Relaxed structures: Pm-3m TbHg(110) on P6/mmm LaGa2(10-11)

4 cells of TbHg(110) on 3 of LaGa2(10-11), with [1-11] along [2-1-1-3]; the film is strained by +0.4% and −3.9% in the plane and +1.8% along its normal. The learned potential PET-MAD placed the film on the substrate, for up to three pairs of terminations. DFT then relaxed up to 6 Å on each side of the interface, with the rest of the substrate held and the rest of the film rigid, and the same atoms of each slab alone.

The interface (30 Ga, 20 Hg, 15 La and 20 Tb atoms), relaxed in r2SCAN+rVV10:
85
Lattice="2.1416 5.7984 0 -10.7079 5.7984 0 0 0 38.4" pbc="T T F"
Ga -6.431 4.109 6.729
Ga -2.148 4.109 6.729
Ga -8.573 9.908 6.729
La -0.004 1.901 6.972
La -6.429 7.7 6.972
La -2.146 7.7 6.972
Ga -8.573 5.195 7.382
Ga -4.29 5.195 7.382
Ga -0.006 5.195 7.382
Ga -2.147 1.163 9.235
Ga -8.572 6.962 9.235
Ga -4.288 6.962 9.235
La -6.42 4.467 9.885
La -2.137 4.467 9.885
La -8.562 10.266 9.885
Ga -0.005 1.968 10.222
Ga -6.43 7.766 10.222
Ga -2.147 7.766 10.222
Ga -4.283 3.556 12.139
Ga 0 3.556 12.139
Ga -6.425 9.355 12.139
La -8.566 6.851 12.614
La -4.283 6.851 12.614
La 0 6.851 12.614
Ga -6.425 4.347 13.089
Ga -2.142 4.347 13.089
Ga -8.566 10.146 13.089
Ga 0.014 0.174 14.936
Ga -6.422 5.905 14.995
Ga -2.158 5.927 14.97
La -4.304 3.397 15.508
La -0.003 3.412 15.489
La -6.411 9.22 15.488
Ga -4.284 6.739 15.933
Ga -0.008 6.683 15.896
Ga -8.557 6.764 15.964
Ga -2.129 2.447 17.799
Ga -4.308 8.209 18.011
Ga -8.55 8.263 18.044
La -0.032 0.018 18.118
La -6.382 5.721 18.161
La -2.148 5.732 18.25
Ga -6.457 9.394 18.655
Ga -4.206 3.348 18.791
Ga -0.052 3.377 18.859
Hg -3.267 7.512 20.846
Tb -2.106 2.033 20.863
Hg -9.743 7.229 20.956
Tb -8.807 10.116 21.038
Hg -7.748 4.819 21.061
Tb -6.359 7.648 21.091
Hg -1.099 4.939 21.214
Tb -4.526 4.712 21.326
Hg 0.903 6.169 23.618
Tb -2.268 6.322 23.605
Tb -8.723 6.231 23.663
Tb -4.458 9.11 23.738
Hg -3.278 3.348 23.8
Tb -0.152 3.259 23.779
Hg -7.615 9.132 23.775
Hg -5.51 6.229 23.892
Tb -2.281 1.858 26.369
Hg -7.635 4.757 26.369
Tb -4.423 4.757 26.369
Hg -1.211 4.757 26.369
Hg -9.777 7.656 26.369
Tb -6.564 7.656 26.369
Hg -3.352 7.656 26.369
Tb -8.706 10.556 26.369
Hg -3.356 3.317 29.05
Tb -0.143 3.305 29.011
Tb -8.709 6.204 29.011
Hg -5.498 6.216 29.05
Tb -2.284 6.204 29.011
Hg 0.927 6.216 29.05
Hg -7.639 9.115 29.05
Tb -4.426 9.103 29.011
Tb -2.288 1.862 31.68
Hg -7.644 4.762 31.696
Tb -4.429 4.762 31.68
Hg -1.219 4.762 31.696
Hg -9.785 7.661 31.696
Tb -6.571 7.661 31.68
Hg -3.361 7.661 31.696
Tb -8.713 10.56 31.68

The strained slab of Pm-3m TbHg(110) alone (20 Hg and 20 Tb atoms), relaxed in r2SCAN+rVV10:
40
Lattice="2.1416 5.7984 0 -10.7079 5.7984 0 0 0 24" pbc="T T F"
Tb -2.329 1.842 6.72
Tb -4.342 4.818 6.722
Tb -6.611 7.64 6.721
Tb -8.626 10.615 6.721
Hg -7.569 4.71 6.83
Hg -1.144 4.71 6.83
Hg -9.809 7.746 6.829
Hg -3.384 7.747 6.828
Hg -3.335 3.329 9.322
Hg -5.476 6.228 9.315
Hg 0.948 6.226 9.312
Hg -7.618 9.126 9.323
Tb -0.123 3.327 9.426
Tb -8.689 6.227 9.421
Tb -2.264 6.228 9.421
Tb -4.405 9.127 9.425
Tb -2.262 1.877 12.022
Hg -7.616 4.776 12.022
Tb -4.403 4.776 12.022
Hg -1.191 4.776 12.022
Hg -9.757 7.675 12.022
Tb -6.545 7.675 12.022
Hg -3.333 7.675 12.022
Tb -8.686 10.574 12.022
Hg -3.336 3.336 14.704
Tb -0.123 3.323 14.664
Tb -8.689 6.222 14.664
Hg -5.478 6.235 14.704
Tb -2.264 6.222 14.664
Hg 0.947 6.235 14.704
Hg -7.619 9.134 14.704
Tb -4.406 9.121 14.664
Tb -2.268 1.881 17.334
Hg -7.624 4.78 17.35
Tb -4.41 4.78 17.334
Hg -1.199 4.78 17.35
Hg -9.766 7.68 17.35
Tb -6.551 7.679 17.334
Hg -3.341 7.68 17.35
Tb -8.693 10.579 17.334
